Relaxed structures from a DFT study of the aqueous equilibrium [Ru(H2O)6]³⁺ + C5H8NO2⁻ ⇌ [Ru(C5H8NO2)(H2O)4]²⁺ + 2 H2O; ligand, in any protonation state: L-prolinate

They can include metastable forms and fragments. Learned potentials proposed many of the starting structures.

A dissolved species (5 C, 16 H, 1 N, 6 O and 1 Ru atoms, charge +2, doublet), relaxed in B3LYP-D4 in a continuum of water:
29
pbc="F F F"
Ru -1.158 0.053 -0.569
O -0.643 1.919 -0.278
C 0.28 2.16 0.628
O 0.704 3.291 0.825
C 0.771 0.977 1.457
C 2.304 0.806 1.452
C 2.544 -0.3 0.419
C 1.376 -1.245 0.673
N 0.21 -0.334 0.952
H 0.39 1.154 2.474
H 2.633 0.474 2.447
H 2.815 1.749 1.219
H 3.511 -0.803 0.548
H 2.501 0.106 -0.604
H 1.552 -1.852 1.573
H 1.137 -1.92 -0.159
H -0.333 -0.756 1.71
O -1.7 -1.933 -0.888
O -2.644 0.602 -2.021
O -2.625 0.2 0.856
O 0.204 -0.048 -2.104
H -0.19 -0.035 -2.995
H -3.532 0.241 0.502
H -2.079 -2.165 -1.754
H -2.472 1.458 -2.451
H -2.767 -0.035 -2.746
H -1.055 -2.626 -0.663
H -2.641 -0.417 1.609
H 0.905 -0.723 -2.115

A dissolved species (5 C, 18 H, 1 N, 7 O and 1 Ru atoms, charge +2, doublet), relaxed in B3LYP-D4 in a continuum of water:
32
pbc="F F F"
Ru -1.972 -0.203 1.005
O -0.757 -0.446 -2.053
C -0.015 0.13 -1.237
O -0.287 0.383 -0.014
C 1.363 0.591 -1.717
C 2.298 -0.579 -2.08
C 3.043 -0.864 -0.771
C 3.32 0.532 -0.226
N 2.079 1.315 -0.6
H 1.211 1.286 -2.552
H 3.001 -0.248 -2.859
H 1.734 -1.438 -2.465
H 2.403 -1.429 -0.074
H 3.973 -1.429 -0.921
H 3.459 0.591 0.86
H 4.167 1.007 -0.735
H 1.426 1.367 0.2
O -3.678 -0.804 2.117
O -2.808 1.736 0.722
O -2.931 -0.781 -0.717
O -1.066 0.575 2.702
O -1.251 -1.952 1.307
H -0.383 -2.043 0.878
H -1.256 0.112 3.537
H -3.358 -1.654 -0.684
H -2.477 2.228 -0.049
H -3.584 -1.7 2.486
H -3.778 1.8 0.695
H -0.098 0.667 2.649
H -2.204 -0.797 -1.416
H -3.881 -0.232 2.878
H 2.309 2.28 -0.865

A dissolved species (5 C, 16 H, 1 N, 6 O and 1 Ru atoms, charge +2, doublet), relaxed in B3LYP-D4 in a continuum of water:
29
pbc="F F F"
Ru 0.794 0.226 1.102
O 1.087 -1.556 0.114
C 0.106 -1.967 -0.532
O 0.141 -3.089 -1.185
C -1.198 -1.217 -0.574
C -1.696 -0.885 -1.998
C -1.183 0.539 -2.226
C -1.377 1.191 -0.862
N -1.042 0.107 0.132
H -1.921 -1.844 -0.03
H -2.795 -0.905 -1.994
H -1.341 -1.612 -2.739
H -0.119 0.527 -2.508
H -1.738 1.068 -3.013
H -0.742 2.067 -0.684
H -2.427 1.477 -0.71
H -1.729 0.138 0.889
O 2.712 0.226 2.064
O 0.484 2.1 1.967
O 1.774 1.212 -0.507
O -0.055 -0.712 2.548
H 1.006 -3.537 -1.086
H 3.058 -0.665 2.244
H 2.753 0.695 2.915
H 1.052 2.325 2.725
H -0.428 2.287 2.25
H 2.686 1.496 -0.325
H 1.787 0.771 -1.373
H 0.349 -0.465 3.397

A dissolved species (5 C, 16 H, 1 N, 6 O and 1 Ru atoms, charge +2, doublet), relaxed in B3LYP-D4 in a continuum of water:
29
pbc="F F F"
Ru 0.423 0.16 1.194
O 0.658 1.893 0.315
C 0.67 1.91 -1
O 0.774 2.955 -1.627
C 0.585 0.565 -1.718
C -0.561 0.482 -2.745
C -1.669 -0.264 -1.996
C -0.886 -1.303 -1.204
N 0.35 -0.574 -0.749
H 1.566 0.424 -2.195
H -0.226 -0.106 -3.612
H -0.858 1.477 -3.101
H -2.208 0.415 -1.318
H -2.402 -0.731 -2.669
H -0.569 -2.133 -1.853
H -1.415 -1.724 -0.339
H 1.136 -1.223 -0.832
O 0.543 1.034 3.155
O 0.158 -1.682 2.13
O -1.589 0.549 1.348
O 2.448 -0.16 1.167
H 1.031 0.503 3.807
H 0.964 1.911 3.162
H -0.269 -2.395 1.624
H -0.241 -1.682 3.018
H -2.246 -0.078 0.998
H -1.875 0.786 2.248
H 2.9 -0.034 2.02
H 2.81 -0.973 0.771

A dissolved species with 12 outer waters (5 C, 40 H, 1 N, 18 O and 1 Ru atoms, charge +2, doublet), relaxed in B3LYP-D4 in a continuum of water:
65
pbc="F F F"
Ru -0.275 -0.011 -0.324
O 0.394 1.756 -0.945
C 0.606 1.881 -2.227
O 0.792 2.985 -2.739
C 0.65 0.595 -3.051
C -0.125 0.669 -4.375
C -1.495 0.088 -4.014
C -1.135 -1.065 -3.083
N 0.046 -0.567 -2.292
H 1.72 0.394 -3.211
H 0.374 0.036 -5.123
H -0.164 1.695 -4.763
H -2.104 0.835 -3.482
H -2.061 -0.257 -4.891
H -0.812 -1.946 -3.656
H -1.94 -1.365 -2.403
H 0.744 -1.312 -2.248
O -0.59 0.705 1.689
O -1.073 -1.806 0.204
O -2.161 0.723 -0.714
O 1.662 -0.654 -0.015
H 0.187 0.695 2.31
H -0.951 1.62 1.64
H -0.657 -2.649 -0.151
H -1.311 -1.911 1.165
H -2.934 0.076 -0.631
H -2.337 1.513 -0.144
H 2.223 -0.024 0.53
H 1.781 -1.563 0.387
O -1.955 2.923 0.843
H -2.653 3.401 1.315
H -1.543 3.577 0.222
O 0.905 -2.303 3.511
H 1.177 -2.725 4.34
H 1.189 -1.356 3.578
O 0.202 -3.906 -0.692
H 0.933 -3.797 -0.039
H -0.197 -4.768 -0.497
O -0.768 4.657 -0.937
H -0.201 4.166 -1.568
H -1.402 5.139 -1.49
O 2.007 -3.022 1.141
H 2.934 -3.287 1.247
H 1.655 -2.863 2.056
O 3.106 1.036 1.407
H 2.77 1.943 1.192
H 4.088 1.043 1.302
O -4.152 -0.948 -0.547
H -5.012 -0.507 -0.62
H -4.183 -1.447 0.311
O 5.832 1.05 1.11
H 6.299 0.672 1.873
H 6.128 0.515 0.356
O -1.676 -1.661 2.797
H -1.506 -0.706 2.666
H -0.837 -2.006 3.185
O 1.85 3.357 0.764
H 1.303 3.663 1.503
H 1.226 2.899 0.159
O -4.197 -2.308 1.818
H -4.275 -3.264 1.679
H -3.319 -2.182 2.242
O 1.463 0.357 3.378
H 1.537 0.916 4.167
H 2.219 0.605 2.783

A dissolved species with 12 outer waters (5 C, 42 H, 1 N, 19 O and 1 Ru atoms, charge +2, doublet), relaxed in B3LYP-D4 in a continuum of water:
68
pbc="F F F"
Ru -1.227 -0.246 -0.207
O 0.153 -1.079 -3.059
C 0.782 -0.227 -2.421
O 0.358 0.371 -1.357
C 2.169 0.231 -2.889
C 2.847 -0.686 -3.913
C 3.704 -1.619 -3.052
C 4.269 -0.67 -2.003
N 3.135 0.283 -1.724
H 2.04 1.257 -3.263
H 3.488 -0.08 -4.57
H 2.109 -1.207 -4.535
H 3.077 -2.39 -2.574
H 4.499 -2.123 -3.619
H 4.571 -1.144 -1.061
H 5.107 -0.082 -2.401
H 2.68 0.019 -0.82
O -2.875 -0.713 0.931
O -2.296 1.448 -0.737
O -2.127 -1.31 -1.789
O -0.262 0.805 1.36
O -0.195 -1.834 0.331
H -0.339 -2.58 -0.273
H -0.498 0.462 2.27
H -2.403 -2.237 -1.516
H -1.944 2.364 -0.566
H -2.986 -1.661 1.214
H -2.76 1.405 -1.613
H 0.694 0.593 1.278
H -1.367 -1.402 -2.425
H -3.02 -0.123 1.737
H 3.485 1.261 -1.607
O -3.603 0.74 -2.961
H -3.227 0.963 -3.827
H -3.218 -0.134 -2.732
O -2.711 3.443 2.273
H -2.156 3.604 1.477
H -2.282 3.942 2.984
O 3.742 3.026 -1.575
H 2.87 3.146 -1.13
H 4.402 3.297 -0.92
O 1.238 2.878 -0.394
H 0.964 1.997 -0.736
H 1.478 2.71 0.531
O -0.6 -2.742 2.791
H 0.074 -3.388 3.049
H -0.353 -2.425 1.874
O -1.292 3.816 -0.095
H -0.328 3.619 -0.212
H -1.485 4.592 -0.643
O -3.211 0.833 3.019
H -3.015 1.762 2.743
H -2.397 0.529 3.479
O -2.77 -3.742 -0.987
H -3.601 -4.085 -1.349
H -2.912 -3.679 -0.014
O -0.793 -0.192 3.776
H -0.678 -1.155 3.593
H -0.151 0.054 4.482
O 2.133 -0.56 0.792
H 1.41 -1.218 0.627
H 2.745 -0.976 1.417
O -3.02 -3.267 1.713
H -2.191 -3.262 2.253
H -3.738 -3.552 2.298
O 0.95 0.547 5.781
H 1.868 0.281 5.615
H 0.993 1.511 5.882
